Relaxed structures: ZnTe/MgSe on GaSb(001)

Each layer is strained to the substrate's lattice, and an alloy is one quasirandom cell.

A superlattice of the two layers (Mg6Se6Te6Zn6), relaxed in r2SCAN:
24
Lattice="4.3197 0 0 0 4.3197 0 0 0 35.2528" pbc="T T T"
Zn 0 0 0.749
Te 2.16 0 2.262
Zn 2.16 2.16 3.78
Te 0 2.16 5.297
Zn 0 0 6.816
Te 2.16 0 8.332
Zn 2.16 2.16 9.849
Te 0 2.16 11.366
Zn 0 0 12.886
Te 2.16 0 14.404
Zn 2.16 2.16 15.926
Te 0 2.16 17.443
Mg 0 0 19.15
Se 2.16 0 20.568
Mg 2.16 2.16 21.984
Se 0 2.16 23.393
Mg 0 0 24.807
Se 2.16 0 26.218
Mg 2.16 2.16 27.633
Se 0 2.16 29.045
Mg 0 0 30.461
Se 2.16 0 31.873
Mg 2.16 2.16 33.287
Se 0 2.16 34.699
